Relaxed structures from a DFT study of the reaction O-H* + O-MoCl4* → (O)2MoCl3* + HCl (later ligand exchange; following O-H* + MoCl5 → O-MoCl4* + HCl; the grafted Mo is bonded to one O and one OH of the surface) on amorphous SiO2 with 4.1 OH per nm²

They can include metastable forms and reference structures, such as a clean host or a free molecule. Learned potentials proposed many of the starting structures, and made any amorphous part.

A slab (Cl4H11MoO60Si29, net moment 1 μB), relaxed in r2SCAN+rVV10 with the first 34 atoms held:
105
Lattice="12.0481 0 0 -0.1842 12.0409 0 0 0 25" pbc="T T F"
H 6.495 8.504 6
H 1.397 2.37 6.221
H 5.891 4.253 6.189
H 11.44 11.547 6.236
O 0.269 11.59 6.618
O 0.771 2.226 6.933
O 8.161 3.645 7.092
H 10.634 4.226 7.212
Si 6.606 3.958 7.436
Si 6.571 8.685 7.449
Si 0.771 0.764 7.654
O 7.192 10.182 7.744
H 2.94 4.14 7.884
Si 9.444 3.98 8.027
O 5.941 2.668 8.148
O 7.549 7.546 8.092
O 5.076 8.57 8.086
O 2.237 0.405 8.21
O 6.488 5.182 8.481
O 9.145 0.083 8.704
O 11.695 0.874 8.784
O 9.067 5.368 8.81
O 3.884 10.753 8.875
O 9.703 2.679 8.951
Si 7.654 6.183 8.968
Si 7.948 10.878 9
Si 3.326 0.06 9.346
Si 10.2 1.178 9.301
Si 4.285 9.267 9.312
O 8.806 9.659 9.647
O 2.968 8.441 9.835
O 6.863 11.426 10.101
O 5.329 9.28 10.562
O 2.308 11.819 10.685
Si 3.012 4.294 9.33
O 3.016 5.89 9.453
O 4.474 1.163 9.661
Si 5.363 2.516 9.669
O 4.382 3.747 9.988
O 1.805 3.591 10.156
O 7.31 6.425 10.529
Si 2.855 7.017 10.567
O 6.525 2.629 10.814
O 10.33 1.082 10.903
Si 9.202 9.474 11.214
O 1.411 6.786 11.268
O 11.726 3.253 11.543
O 10.688 9.988 11.504
O 4.14 7.024 11.57
Si 1.294 3.303 11.671
O 8.995 7.961 11.712
Si 7.101 11.481 11.706
O 9.042 3.171 11.781
Si 10.45 2.345 11.922
Si 4.956 8.401 11.912
Si 7.604 2.441 12.011
Si 7.647 7.089 11.953
Si 2.01 0.277 12.144
O 7.927 0.862 12.073
O 8.189 10.369 12.102
O 1.952 1.911 12.217
O 0.333 11.78 12.369
O 6.405 7.999 12.495
O 1.673 4.571 12.64
Si 1.165 6.12 12.731
O 5.859 11.278 12.721
Si 11.427 10.573 12.819
O 3.956 9.246 12.851
O 7.931 6.029 13.136
O 11.682 6.173 13.287
O 2.759 11.609 13.27
O 10.714 1.815 13.412
O 0.224 9.313 13.376
O 7.14 2.786 13.534
O 1.944 7.162 13.716
O 10.368 11.226 13.881
Si 3.357 10.262 13.963
Si 1.16 8.441 14.378
Si 5.946 11.245 14.371
Si 10.329 0.687 14.506
H 8.022 10.404 14.551
Si 8.24 6.416 14.689
O 9.69 7.149 14.731
Si 7.39 1.824 14.83
Si 11.197 6.584 14.797
O 6.229 0.719 14.903
O 8.769 0.981 14.853
O 2.277 9.479 14.892
O 7.128 10.247 14.877
O 4.567 10.663 14.939
H 7.036 8.249 15.228
O 7.11 7.296 15.388
O 0.126 7.735 15.421
O 8.411 4.985 15.513
H 9.36 4.736 15.577
O 11.205 5.193 15.64
O 11.244 0.77 15.821
O 7.27 2.719 16.182
H 10.999 1.43 16.483
H 11.287 5.148 16.598
Cl 5.512 4.983 17.021
Mo 7.559 4.045 17.42
Cl 9.802 3.131 17.644
Cl 8.397 5.968 18.315
Cl 6.884 3.057 19.313

A slab (Cl4H11MoO60Si29, net moment 1 μB), relaxed in r2SCAN+rVV10 with the first 34 atoms held:
105
Lattice="12.0481 0 0 -0.1842 12.0409 0 0 0 25" pbc="T T F"
H 6.495 8.504 6
H 1.397 2.37 6.221
H 5.891 4.253 6.189
H 11.44 11.547 6.236
O 0.269 11.591 6.618
O 0.771 2.226 6.933
O 8.161 3.645 7.092
H 10.633 4.226 7.212
Si 6.606 3.958 7.436
Si 6.571 8.685 7.449
Si 0.771 0.764 7.654
O 7.192 10.182 7.744
H 2.94 4.14 7.884
Si 9.444 3.98 8.027
O 5.941 2.668 8.148
O 7.549 7.546 8.092
O 5.076 8.57 8.086
O 2.237 0.405 8.21
O 6.488 5.182 8.481
O 9.145 0.083 8.704
O 11.695 0.874 8.784
O 9.067 5.368 8.81
O 3.884 10.753 8.875
O 9.703 2.679 8.951
Si 7.654 6.183 8.968
Si 7.948 10.878 9.001
Si 3.326 0.06 9.347
Si 10.2 1.178 9.301
Si 4.285 9.267 9.312
O 8.806 9.659 9.647
O 2.968 8.441 9.835
O 6.863 11.426 10.101
O 5.329 9.28 10.562
O 2.308 11.819 10.685
Si 3.011 4.294 9.33
O 3.016 5.891 9.456
O 4.472 1.163 9.66
Si 5.362 2.515 9.665
O 4.38 3.745 9.989
O 1.802 3.595 10.155
O 7.302 6.424 10.529
Si 2.855 7.019 10.568
O 6.531 2.631 10.8
O 10.326 1.081 10.904
Si 9.205 9.472 11.213
O 1.411 6.788 11.272
O 11.724 3.256 11.544
O 10.694 9.978 11.501
O 4.137 7.029 11.575
Si 1.291 3.305 11.668
O 8.996 7.953 11.707
Si 7.101 11.467 11.716
O 9.042 3.165 11.784
Si 10.453 2.34 11.926
Si 7.644 7.094 11.948
Si 4.954 8.407 11.913
Si 7.601 2.44 12.001
Si 2.004 0.28 12.139
O 7.907 0.86 12.09
O 8.194 10.362 12.089
O 1.95 1.914 12.215
O 0.33 11.779 12.352
O 6.4 7.996 12.499
O 1.678 4.571 12.641
Si 1.172 6.12 12.734
O 5.868 11.244 12.741
Si 11.419 10.58 12.815
O 3.952 9.247 12.855
O 7.927 6.021 13.128
O 11.693 6.158 13.306
O 2.753 11.618 13.267
O 10.726 1.813 13.413
O 0.222 9.32 13.377
O 7.117 2.815 13.514
O 1.946 7.167 13.72
O 10.374 11.243 13.871
Si 3.357 10.277 13.959
Si 1.164 8.456 14.373
Si 5.961 11.242 14.398
Si 10.314 0.687 14.507
Si 8.278 6.379 14.67
O 9.7 7.146 14.717
Si 7.373 1.847 14.801
Si 11.212 6.599 14.805
O 6.227 0.736 14.882
O 8.783 1.084 14.881
O 2.281 9.488 14.891
O 4.554 10.682 14.943
H 7.174 9.443 15.03
O 7.206 10.408 14.969
O 7.188 7.349 15.353
O 0.137 7.746 15.427
O 8.49 4.946 15.491
H 9.453 4.77 15.626
O 11.199 5.232 15.703
O 11.235 0.763 15.824
H 6.467 6.933 15.853
O 7.197 2.768 16.154
H 10.974 1.399 16.499
H 11.413 5.244 16.64
Cl 5.528 5.164 16.844
Mo 7.543 4.07 17.373
Cl 9.68 3.093 17.745
Cl 8.379 6.016 18.256
Cl 6.689 3.2 19.25

A slab (Cl3H10MoO60Si29, net moment 1 μB), relaxed in r2SCAN+rVV10 with the first 34 atoms held:
103
Lattice="12.0481 0 0 -0.1842 12.0409 0 0 0 25" pbc="T T F"
H 6.495 8.504 6
H 1.397 2.37 6.221
H 5.891 4.253 6.189
H 11.44 11.547 6.235
O 0.269 11.591 6.618
O 0.771 2.226 6.933
O 8.161 3.645 7.092
H 10.633 4.226 7.212
Si 6.606 3.958 7.436
Si 6.571 8.685 7.449
Si 0.771 0.764 7.654
O 7.192 10.182 7.744
H 2.94 4.14 7.884
Si 9.444 3.98 8.027
O 5.941 2.668 8.148
O 7.549 7.546 8.092
O 5.076 8.57 8.086
O 2.237 0.405 8.21
O 6.488 5.182 8.481
O 9.145 0.083 8.704
O 11.695 0.874 8.784
O 9.067 5.368 8.81
O 3.884 10.753 8.875
O 9.703 2.679 8.951
Si 7.654 6.183 8.968
Si 7.948 10.878 9.001
Si 3.326 0.06 9.347
Si 10.2 1.178 9.301
Si 4.285 9.267 9.312
O 8.806 9.659 9.647
O 2.968 8.441 9.835
O 6.863 11.426 10.101
O 5.329 9.28 10.562
O 2.308 11.819 10.685
Si 3.02 4.3 9.331
O 3.033 5.896 9.463
O 4.469 1.161 9.655
Si 5.36 2.51 9.657
O 4.385 3.742 9.991
O 1.808 3.615 10.162
O 7.309 6.459 10.517
Si 2.858 7.023 10.574
O 6.551 2.601 10.757
O 10.355 1.096 10.901
Si 9.179 9.483 11.224
O 1.408 6.79 11.27
O 11.734 3.285 11.55
O 10.648 10.038 11.522
O 4.13 7.041 11.592
O 9.047 3.178 11.729
Si 1.301 3.324 11.675
O 9.005 7.968 11.745
Si 7.086 11.505 11.707
Si 10.457 2.369 11.912
Si 4.975 8.403 11.928
Si 7.617 2.439 11.961
Si 7.668 7.073 11.957
Si 2.002 0.292 12.137
O 7.971 0.864 12.059
O 8.127 10.341 12.108
O 1.961 1.929 12.213
O 0.315 11.824 12.367
O 6.411 7.942 12.525
O 1.687 4.59 12.655
Si 1.17 6.14 12.739
O 5.833 11.369 12.716
Si 11.383 10.644 12.83
O 4.009 9.266 12.885
O 8.003 5.904 13.014
O 11.701 6.159 13.341
O 2.748 11.619 13.256
O 10.727 1.84 13.401
O 7.067 2.834 13.427
O 0.181 9.386 13.399
O 1.919 7.215 13.715
O 10.305 11.303 13.871
Si 3.379 10.298 13.97
H 7.867 10.243 14.236
Si 1.135 8.504 14.37
Si 5.94 11.369 14.375
Si 10.241 0.763 14.502
O 9.309 4.16 14.527
Si 8.616 5.617 14.467
Si 7.317 1.994 14.819
O 6.188 0.845 14.905
O 8.725 1.176 14.89
Si 11.296 6.513 14.897
O 9.692 6.746 14.918
O 2.277 9.516 14.881
O 7.177 10.463 14.87
O 4.559 10.768 14.946
Cl 4.386 3.72 15.145
H 10.083 4.078 15.102
O 0.095 7.802 15.419
O 7.348 5.669 15.528
O 11.176 0.865 15.819
O 11.558 5.22 15.859
O 7.116 3.028 16.046
H 0.389 5.061 16.21
Mo 6.079 4.641 16.322
H 10.774 1.157 16.637
Cl 4.7 6.461 16.75
Cl 6.226 4.235 18.528

A slab (Cl3H10MoO60Si29, net moment 1 μB), relaxed in r2SCAN+rVV10 with the first 34 atoms held:
103
Lattice="12.0481 0 0 -0.1842 12.0409 0 0 0 25" pbc="T T F"
H 6.495 8.504 6
H 1.397 2.37 6.221
H 5.891 4.253 6.189
H 11.44 11.547 6.235
O 0.269 11.591 6.618
O 0.771 2.226 6.933
O 8.161 3.645 7.092
H 10.633 4.226 7.212
Si 6.606 3.958 7.436
Si 6.571 8.685 7.449
Si 0.771 0.764 7.654
O 7.192 10.182 7.744
H 2.94 4.14 7.884
Si 9.444 3.98 8.027
O 5.941 2.668 8.148
O 7.549 7.546 8.092
O 5.076 8.57 8.086
O 2.237 0.405 8.21
O 6.488 5.182 8.481
O 9.145 0.083 8.704
O 11.695 0.874 8.784
O 9.067 5.368 8.81
O 3.884 10.753 8.875
O 9.703 2.679 8.951
Si 7.654 6.183 8.968
Si 7.948 10.878 9.001
Si 3.326 0.06 9.347
Si 10.2 1.178 9.301
Si 4.285 9.267 9.312
O 8.806 9.659 9.647
O 2.968 8.441 9.835
O 6.863 11.426 10.101
O 5.329 9.28 10.562
O 2.308 11.819 10.685
Si 3.008 4.294 9.332
O 3.001 5.89 9.467
O 4.471 1.163 9.658
Si 5.36 2.515 9.665
O 4.381 3.747 9.987
O 1.8 3.588 10.154
O 7.298 6.464 10.515
Si 2.853 7.022 10.579
O 6.53 2.613 10.799
O 10.344 1.097 10.903
Si 9.202 9.478 11.214
O 1.419 6.793 11.305
O 10.683 10.008 11.495
O 11.734 3.276 11.573
O 4.142 7.03 11.576
Si 1.306 3.31 11.676
O 9.003 7.967 11.732
Si 7.096 11.483 11.705
O 9.036 3.168 11.769
Si 10.453 2.36 11.926
Si 7.648 7.101 11.947
Si 4.961 8.404 11.919
Si 7.603 2.431 12.001
Si 2.015 0.284 12.144
O 7.944 0.853 12.075
O 8.174 10.356 12.103
O 1.96 1.915 12.216
O 0.335 11.795 12.374
O 6.405 7.984 12.518
O 1.728 4.569 12.641
O 5.85 11.288 12.712
Si 1.212 6.112 12.769
Si 11.421 10.591 12.811
O 3.963 9.252 12.857
O 7.953 5.958 13.035
O 2.771 11.623 13.264
O 10.717 1.813 13.411
O 11.75 6.095 13.385
O 0.223 9.328 13.356
O 7.094 2.77 13.507
O 1.958 7.187 13.746
O 10.344 11.235 13.862
Si 3.372 10.282 13.964
H 7.927 10.187 14.262
Si 1.161 8.479 14.375
Si 5.963 11.251 14.367
Si 10.305 0.69 14.496
Si 8.578 5.811 14.5
O 9.15 4.295 14.642
Si 7.364 1.842 14.825
O 9.726 6.902 14.827
O 6.221 0.726 14.905
O 8.779 1.067 14.903
Si 11.305 6.531 14.9
O 2.274 9.518 14.888
O 7.186 10.329 14.859
O 4.576 10.681 14.942
H 9.91 4.217 15.242
Cl 4.878 4.468 15.34
O 0.116 7.808 15.429
O 7.384 5.997 15.628
O 11.263 0.729 15.792
O 11.534 5.222 15.845
O 7.167 2.751 16.183
H 11.149 1.419 16.448
Mo 6.849 4.507 16.566
H 11.348 5.306 16.786
Cl 8.864 4.589 17.838
Cl 5.683 4.872 18.449

A slab (Cl3H10MoO60Si29, net moment 1 μB), relaxed in r2SCAN+rVV10 with the first 34 atoms held:
103
Lattice="12.0481 0 0 -0.1842 12.0409 0 0 0 25" pbc="T T F"
H 6.495 8.504 6
H 1.397 2.37 6.221
H 5.891 4.253 6.189
H 11.44 11.547 6.235
O 0.269 11.591 6.618
O 0.771 2.226 6.933
O 8.161 3.645 7.092
H 10.633 4.226 7.212
Si 6.606 3.958 7.436
Si 6.571 8.685 7.449
Si 0.771 0.764 7.654
O 7.192 10.182 7.744
H 2.94 4.14 7.884
Si 9.444 3.98 8.027
O 5.941 2.668 8.148
O 7.549 7.546 8.092
O 5.076 8.57 8.086
O 2.237 0.405 8.21
O 6.488 5.182 8.481
O 9.145 0.083 8.704
O 11.695 0.874 8.784
O 9.067 5.368 8.81
O 3.884 10.753 8.875
O 9.703 2.679 8.951
Si 7.654 6.183 8.968
Si 7.948 10.878 9.001
Si 3.326 0.06 9.347
Si 10.2 1.178 9.301
Si 4.285 9.267 9.312
O 8.806 9.659 9.647
O 2.968 8.441 9.835
O 6.863 11.426 10.101
O 5.329 9.28 10.562
O 2.308 11.819 10.685
Si 3.01 4.29 9.331
O 2.999 5.886 9.469
O 4.473 1.164 9.661
Si 5.367 2.515 9.673
O 4.385 3.748 9.988
O 1.803 3.574 10.146
O 7.304 6.431 10.532
Si 2.846 7.02 10.577
O 6.526 2.628 10.825
O 10.335 1.087 10.902
Si 9.212 9.478 11.209
O 1.41 6.786 11.3
O 10.706 9.973 11.481
O 11.732 3.263 11.561
O 4.138 7.03 11.575
Si 1.302 3.297 11.666
O 9.002 7.962 11.71
Si 7.104 11.469 11.714
O 9.045 3.166 11.791
Si 10.457 2.343 11.928
Si 7.639 7.121 11.941
Si 4.944 8.414 11.912
Si 7.607 2.431 12.025
Si 2.007 0.276 12.14
O 7.925 0.853 12.082
O 8.196 10.361 12.088
O 1.952 1.906 12.218
O 0.336 11.767 12.353
O 6.397 8.02 12.498
O 1.728 4.556 12.629
O 5.862 11.254 12.73
Si 1.202 6.096 12.761
O 3.941 9.253 12.849
Si 11.44 10.552 12.801
O 7.914 6.079 13.151
O 0.245 9.288 13.343
O 2.756 11.623 13.271
O 10.727 1.791 13.407
O 11.744 6.071 13.382
O 7.156 2.777 13.553
O 1.972 7.154 13.737
O 10.387 11.194 13.861
Si 3.352 10.277 13.961
Si 1.17 8.441 14.373
Si 5.96 11.239 14.386
Si 10.337 0.644 14.484
Si 8.278 6.432 14.676
O 9.762 7.009 14.826
H 7.204 9.419 14.769
O 6.25 0.71 14.914
O 8.813 1.009 14.886
Si 7.411 1.812 14.857
Si 11.292 6.498 14.897
O 2.274 9.492 14.891
O 7.2 10.373 14.928
O 4.554 10.68 14.938
O 7.217 7.491 15.304
O 0.148 7.752 15.432
O 8.181 5 15.485
O 11.312 0.706 15.769
O 11.443 5.194 15.843
O 7.278 2.724 16.19
H 7.365 7.715 16.231
H 11.254 1.478 16.337
H 11.237 5.313 16.776
Mo 8.045 4.192 17.101
Cl 9.727 2.957 17.949
Cl 8.989 6.155 18.05
Cl 6.275 4.379 18.448

A slab (Cl3H10MoO60Si29, net moment 1 μB), relaxed in r2SCAN+rVV10 with the first 34 atoms held:
103
Lattice="12.0481 0 0 -0.1842 12.0409 0 0 0 25" pbc="T T F"
H 6.495 8.504 6
H 1.397 2.37 6.221
H 5.891 4.253 6.189
H 11.44 11.547 6.236
O 0.269 11.59 6.618
O 0.771 2.226 6.933
O 8.161 3.645 7.092
H 10.634 4.226 7.212
Si 6.606 3.958 7.436
Si 6.571 8.685 7.449
Si 0.771 0.764 7.654
O 7.192 10.182 7.744
H 2.94 4.14 7.884
Si 9.444 3.98 8.027
O 5.941 2.668 8.148
O 7.549 7.546 8.092
O 5.076 8.57 8.086
O 2.237 0.405 8.21
O 6.488 5.182 8.481
O 9.145 0.083 8.704
O 11.695 0.874 8.784
O 9.067 5.368 8.81
O 3.884 10.753 8.875
O 9.703 2.679 8.951
Si 7.654 6.183 8.968
Si 7.948 10.878 9
Si 3.326 0.06 9.346
Si 10.2 1.178 9.301
Si 4.285 9.267 9.312
O 8.806 9.659 9.647
O 2.968 8.441 9.835
O 6.863 11.426 10.101
O 5.329 9.28 10.562
O 2.308 11.819 10.685
Si 3.009 4.293 9.328
O 2.997 5.889 9.455
O 4.471 1.166 9.661
Si 5.36 2.519 9.667
O 4.383 3.753 9.986
O 1.807 3.574 10.148
O 7.319 6.415 10.537
Si 2.843 7.018 10.569
O 6.521 2.634 10.816
O 10.322 1.081 10.904
Si 9.211 9.475 11.211
O 1.403 6.783 11.279
O 11.732 3.255 11.54
O 10.702 9.978 11.495
O 4.134 7.02 11.566
Si 1.301 3.298 11.666
O 8.999 7.961 11.71
Si 7.1 11.464 11.713
O 9.042 3.169 11.763
Si 10.454 2.349 11.914
Si 4.947 8.4 11.904
Si 7.606 2.446 12.004
Si 7.65 7.098 11.956
Si 2.007 0.272 12.143
O 7.891 0.862 12.11
O 8.206 10.373 12.087
O 1.952 1.906 12.22
O 0.332 11.774 12.362
O 6.394 7.996 12.486
O 1.703 4.562 12.629
Si 1.179 6.108 12.745
O 5.859 11.222 12.722
O 3.944 9.235 12.85
Si 11.43 10.562 12.816
O 7.932 6.07 13.174
O 11.716 6.116 13.341
O 2.758 11.609 13.27
O 10.709 1.817 13.402
O 0.232 9.306 13.373
O 7.169 2.823 13.539
O 1.965 7.159 13.715
O 10.375 11.223 13.871
Si 3.352 10.26 13.959
Si 1.161 8.431 14.379
Si 5.963 11.224 14.376
Si 10.342 0.674 14.487
Si 8.242 6.504 14.713
O 6.222 0.73 14.84
Si 7.402 1.796 14.781
O 9.734 7.098 14.806
O 8.817 1.059 14.915
Si 11.235 6.514 14.862
O 2.279 9.474 14.892
O 4.564 10.659 14.934
H 7.295 9.483 14.977
O 7.237 10.455 14.951
O 7.28 7.711 15.245
O 0.147 7.72 15.426
H 6.425 7.428 15.591
O 8.086 5.211 15.665
O 11.323 0.753 15.765
O 11.338 5.174 15.755
H 11.414 1.589 16.227
O 7.201 2.678 16.185
H 10.769 5.094 16.531
Cl 5.448 5.571 16.797
Mo 7.274 4.216 17.072
Cl 9.234 4.561 18.213
Cl 6.359 3.587 19.079

A slab (Cl3H10MoO60Si29, net moment 1 μB), relaxed in r2SCAN+rVV10 with the first 34 atoms held:
103
Lattice="12.0481 0 0 -0.1842 12.0409 0 0 0 25" pbc="T T F"
H 6.495 8.504 6
H 1.397 2.37 6.221
H 5.891 4.253 6.189
H 11.44 11.547 6.235
O 0.269 11.591 6.618
O 0.771 2.226 6.933
O 8.161 3.645 7.092
H 10.633 4.226 7.212
Si 6.606 3.958 7.436
Si 6.571 8.685 7.449
Si 0.771 0.764 7.654
O 7.192 10.182 7.744
H 2.94 4.14 7.884
Si 9.444 3.98 8.027
O 5.941 2.668 8.148
O 7.549 7.546 8.092
O 5.076 8.57 8.086
O 2.237 0.405 8.21
O 6.488 5.182 8.481
O 9.145 0.083 8.704
O 11.695 0.874 8.784
O 9.067 5.368 8.81
O 3.884 10.753 8.875
O 9.703 2.679 8.951
Si 7.654 6.183 8.968
Si 7.948 10.878 9.001
Si 3.326 0.06 9.347
Si 10.2 1.178 9.301
Si 4.285 9.267 9.312
O 8.806 9.659 9.647
O 2.968 8.441 9.835
O 6.863 11.426 10.101
O 5.329 9.28 10.562
O 2.308 11.819 10.685
Si 3.002 4.293 9.328
O 3.001 5.89 9.442
O 4.472 1.165 9.66
Si 5.356 2.52 9.664
O 4.375 3.75 9.986
O 1.797 3.586 10.153
O 7.324 6.406 10.544
Si 2.846 7.014 10.56
O 6.519 2.639 10.809
O 10.311 1.077 10.905
Si 9.217 9.481 11.212
O 1.406 6.782 11.265
O 10.705 9.985 11.507
O 11.727 3.241 11.554
O 4.14 7.012 11.554
Si 1.296 3.302 11.673
O 8.994 7.967 11.709
Si 7.097 11.46 11.711
O 9.034 3.165 11.764
Si 10.444 2.34 11.924
Si 4.941 8.397 11.899
Si 7.594 2.451 12.003
Si 7.648 7.101 11.959
Si 2.012 0.277 12.146
O 7.862 0.864 12.123
O 8.214 10.382 12.087
O 1.959 1.911 12.218
O 0.337 11.781 12.375
O 6.386 7.991 12.489
O 1.687 4.571 12.634
Si 1.179 6.123 12.737
O 5.851 11.181 12.702
O 3.925 9.226 12.834
Si 11.427 10.575 12.831
O 7.941 6.101 13.207
O 11.714 6.168 13.32
O 2.772 11.614 13.268
O 10.677 1.81 13.416
O 0.227 9.318 13.389
O 7.149 2.841 13.533
O 1.973 7.174 13.7
Si 3.355 10.256 13.95
O 10.37 11.237 13.885
Si 1.172 8.44 14.379
Si 5.957 11.211 14.353
Si 10.295 0.68 14.51
Si 8.293 6.625 14.705
O 6.159 0.727 14.774
Si 7.34 1.789 14.762
Si 11.239 6.564 14.844
O 9.771 7.242 14.752
O 8.761 1.071 14.915
O 2.283 9.485 14.893
O 7.257 10.502 14.945
O 4.579 10.614 14.925
H 7.335 9.532 15
O 7.292 7.787 15.249
H 6.378 7.504 15.387
O 0.182 7.724 15.44
O 11.298 5.207 15.699
O 11.231 0.77 15.818
O 8.32 5.381 15.762
Cl 5.424 5.256 15.914
O 7.057 2.636 16.174
H 11.124 1.524 16.403
H 10.7 5.005 16.429
Mo 7.328 4.263 16.846
Cl 9.381 3.708 17.854
Cl 6.523 4.766 18.896
